Relaxed structures: Fm-3m PbF2(110) on P63/mmc InGaO3(11-20)

3 cells of PbF2(110) on 1 of InGaO3(11-20), with [001] along [1-100]; the film is strained by −2.4% and −3.8% in the plane and +3.5% along its normal. The learned potential PET-MAD placed the film on the substrate, for up to three pairs of terminations. DFT then relaxed up to 6 Å on each side of the interface, with the rest of the substrate held and the rest of the film rigid, and the same atoms of each slab alone.

The interface (54 F, 22 Ga, 22 In, 66 O and 27 Pb atoms), relaxed in r2SCAN+rVV10:
191
Lattice="5.753 0 0 0 12.0271 0 0 0 50.4" pbc="T T F"
O 3.847 4.84 7.145
O 1.907 10.853 7.149
O 4.141 1.071 7.193
O 1.613 7.084 7.193
O 0.245 3.335 7.252
In 0.028 5.654 7.35
O 5.511 9.346 7.25
In 5.726 11.667 7.349
Ga 4.187 2.96 7.426
Ga 1.568 8.974 7.426
In 2.872 0.064 8.769
O 0.965 1.006 8.789
In 2.881 6.08 8.768
O 4.788 7.021 8.789
O 2.98 2.9 8.894
Ga 1.085 2.981 8.881
O 2.774 8.911 8.894
Ga 4.669 8.995 8.88
O 1.109 4.961 9.054
O 4.646 10.973 9.054
O 0.05 2.939 10.515
O 3.876 4.973 10.51
O 5.703 8.95 10.514
O 1.877 10.986 10.51
In 5.741 0.053 10.56
O 3.823 1.057 10.564
Ga 3.882 3.018 10.576
In 0.012 6.068 10.56
O 1.93 7.071 10.564
Ga 1.872 9.032 10.576
In 2.877 0 12.197
O 0.959 1.052 12.197
Ga 0.959 3.007 12.197
O 2.877 3.007 12.197
O 0.959 4.962 12.197
In 2.877 6.014 12.197
O 4.794 7.065 12.197
O 2.877 9.02 12.197
Ga 4.794 9.02 12.197
O 4.794 10.976 12.197
In 0 0 13.858
O 3.835 1.052 13.858
O 0 3.007 13.858
Ga 3.835 3.007 13.858
O 3.835 4.962 13.858
In 0 6.014 13.858
O 1.918 7.065 13.858
O 0 9.02 13.858
Ga 1.918 9.02 13.858
O 1.918 10.976 13.858
In 2.877 0 15.519
O 0.959 1.052 15.519
Ga 0.959 3.007 15.519
O 2.877 3.007 15.519
O 0.959 4.962 15.519
In 2.877 6.014 15.519
O 4.794 7.065 15.519
O 2.877 9.02 15.519
Ga 4.794 9.02 15.519
O 4.794 10.976 15.519
In 0 0 17.179
O 3.835 1.052 17.179
O 0 3.007 17.179
Ga 3.835 3.007 17.179
O 3.835 4.962 17.179
In 0 6.014 17.179
O 1.918 7.065 17.179
O 0 9.02 17.179
Ga 1.918 9.02 17.179
O 1.918 10.976 17.179
In 2.877 0 18.84
O 0.959 1.052 18.84
Ga 0.959 3.007 18.84
O 2.877 3.007 18.84
O 0.959 4.962 18.84
In 2.877 6.014 18.84
O 4.794 7.065 18.84
O 2.877 9.02 18.84
Ga 4.794 9.02 18.84
O 4.794 10.976 18.84
O 3.861 1.034 20.539
Ga 3.854 2.986 20.478
O 0.028 3.075 20.515
O 3.823 4.96 20.482
In 5.739 5.96 20.485
O 1.881 7.054 20.536
Ga 1.876 9.005 20.455
O 5.714 9.069 20.507
O 1.916 10.958 20.461
In 0.007 11.999 20.488
O 1.101 1.027 22.033
O 4.669 7.08 22.013
O 2.878 3.13 22.1
Ga 4.686 9.047 22.12
O 2.787 9.127 22.129
Ga 0.985 3.03 22.185
In 2.872 5.951 22.23
In 2.869 11.885 22.237
O 0.939 5.036 22.301
O 4.826 10.999 22.252
Ga 1.61 9.078 23.642
In 0.028 0.356 23.726
O 5.713 2.662 23.667
Ga 3.903 3.004 23.676
In 5.75 6.388 23.719
O 5.533 8.743 23.769
O 3.724 1.03 23.872
O 4.067 4.991 23.856
O 1.722 10.915 23.912
O 1.979 7.219 23.96
F 2.392 3.17 24.866
F 5.564 0.21 25.82
F 5.181 6.648 25.762
Pb 4.033 9.027 25.876
Pb 3.22 5.194 26.037
Pb 3.265 0.936 26.2
F 4.374 3.139 26.326
F 0.338 9.202 26.626
F 3.739 10.724 27.433
F 3.727 7.907 27.832
F 4.667 5.147 28.134
F 4.682 1.183 28.249
Pb 0.354 3.151 28.163
Pb 0.372 7.164 28.337
Pb 0.371 11.184 28.295
F 1.825 1.175 28.393
F 1.826 5.125 28.359
F 0.792 9.166 29.503
F 4.939 3.172 30.182
Pb 3.298 5.113 30.328
F 4.851 7.085 30.325
Pb 3.185 9.145 30.337
F 4.821 11.214 30.287
Pb 3.299 1.176 30.369
F 1.794 3.154 30.37
F 1.93 7.064 30.459
F 1.935 11.256 30.46
F 1.906 1.134 32.496
F 4.69 1.135 32.495
Pb 0.422 3.138 32.497
F 1.906 5.143 32.496
F 4.69 5.144 32.495
Pb 0.422 7.147 32.497
F 1.906 9.152 32.496
F 4.69 9.153 32.495
Pb 0.422 11.156 32.497
Pb 3.299 1.134 34.653
F 1.813 3.139 34.651
F 4.782 3.139 34.652
Pb 3.299 5.143 34.653
F 1.813 7.148 34.651
F 4.782 7.148 34.652
Pb 3.299 9.152 34.653
F 1.813 11.157 34.651
F 4.782 11.157 34.652
F 1.906 1.134 36.808
F 4.69 1.135 36.808
Pb 0.422 3.138 36.809
F 1.906 5.143 36.808
F 4.69 5.144 36.808
Pb 0.422 7.147 36.809
F 1.906 9.152 36.808
F 4.69 9.153 36.808
Pb 0.422 11.156 36.809
Pb 3.299 1.134 38.938
F 1.828 3.14 38.941
F 4.772 3.139 38.941
Pb 3.299 5.143 38.938
F 1.828 7.149 38.941
F 4.772 7.148 38.941
Pb 3.299 9.152 38.938
F 1.828 11.158 38.941
F 4.772 11.157 38.941
F 1.963 1.134 41.231
F 4.634 1.133 41.231
Pb 0.422 3.136 41.223
F 1.963 5.143 41.231
F 4.634 5.141 41.231
Pb 0.422 7.145 41.223
F 1.963 9.152 41.231
F 4.634 9.151 41.231
Pb 0.422 11.155 41.223
F 1.886 3.14 43.14
F 4.721 3.139 43.145
F 1.886 7.15 43.14
F 4.721 7.148 43.145
F 1.886 11.159 43.14
F 4.721 11.157 43.145
Pb 3.3 1.127 43.211
Pb 3.3 5.136 43.211
Pb 3.3 9.145 43.211

The strained slab of Fm-3m PbF2(110) alone (54 F and 27 Pb atoms), relaxed in r2SCAN+rVV10:
81
Lattice="5.753 0 0 0 12.0271 0 0 0 30.24" pbc="T T F"
Pb 3.302 1.137 6.586
Pb 3.303 5.147 6.587
Pb 3.302 9.155 6.587
F 1.888 3.144 6.662
F 4.718 3.144 6.661
F 1.888 7.153 6.663
F 4.718 7.153 6.663
F 1.888 11.162 6.663
F 4.717 11.162 6.662
F 1.969 1.139 8.548
F 4.632 1.139 8.548
F 1.969 5.147 8.548
F 4.634 5.148 8.548
F 1.969 9.156 8.548
F 4.633 9.156 8.548
Pb 0.425 3.143 8.565
Pb 0.426 7.152 8.566
Pb 0.425 11.161 8.566
Pb 3.301 1.14 10.841
F 1.828 3.144 10.844
F 4.774 3.145 10.842
Pb 3.301 5.148 10.841
F 1.829 7.152 10.843
F 4.773 7.153 10.842
Pb 3.301 9.157 10.842
F 1.83 11.162 10.844
F 4.771 11.163 10.842
F 1.908 1.139 12.963
F 4.692 1.14 12.963
Pb 0.424 3.144 12.964
F 1.908 5.148 12.963
F 4.692 5.149 12.963
Pb 0.424 7.153 12.964
F 1.908 9.158 12.963
F 4.692 9.158 12.963
Pb 0.424 11.162 12.964
Pb 3.301 1.139 15.121
F 1.816 3.144 15.119
F 4.785 3.144 15.12
Pb 3.301 5.148 15.121
F 1.816 7.154 15.119
F 4.785 7.153 15.12
Pb 3.301 9.157 15.121
F 1.816 11.163 15.119
F 4.785 11.162 15.12
F 1.908 1.139 17.276
F 4.692 1.14 17.276
Pb 0.424 3.144 17.277
F 1.908 5.148 17.276
F 4.692 5.149 17.276
Pb 0.424 7.153 17.277
F 1.908 9.158 17.276
F 4.692 9.158 17.276
Pb 0.424 11.162 17.277
Pb 3.301 1.139 19.406
F 1.83 3.145 19.409
F 4.774 3.144 19.409
Pb 3.301 5.149 19.406
F 1.83 7.154 19.409
F 4.774 7.153 19.409
Pb 3.301 9.158 19.406
F 1.83 11.163 19.409
F 4.774 11.162 19.409
F 1.965 1.139 21.699
F 4.636 1.138 21.699
Pb 0.424 3.142 21.691
F 1.965 5.148 21.699
F 4.636 5.147 21.699
Pb 0.424 7.151 21.691
F 1.965 9.157 21.699
F 4.636 9.156 21.699
Pb 0.424 11.16 21.691
F 1.888 3.146 23.608
F 4.723 3.144 23.613
F 1.888 7.155 23.608
F 4.723 7.154 23.613
F 1.888 11.164 23.608
F 4.723 11.163 23.613
Pb 3.302 1.132 23.679
Pb 3.302 5.141 23.679
Pb 3.302 9.15 23.679
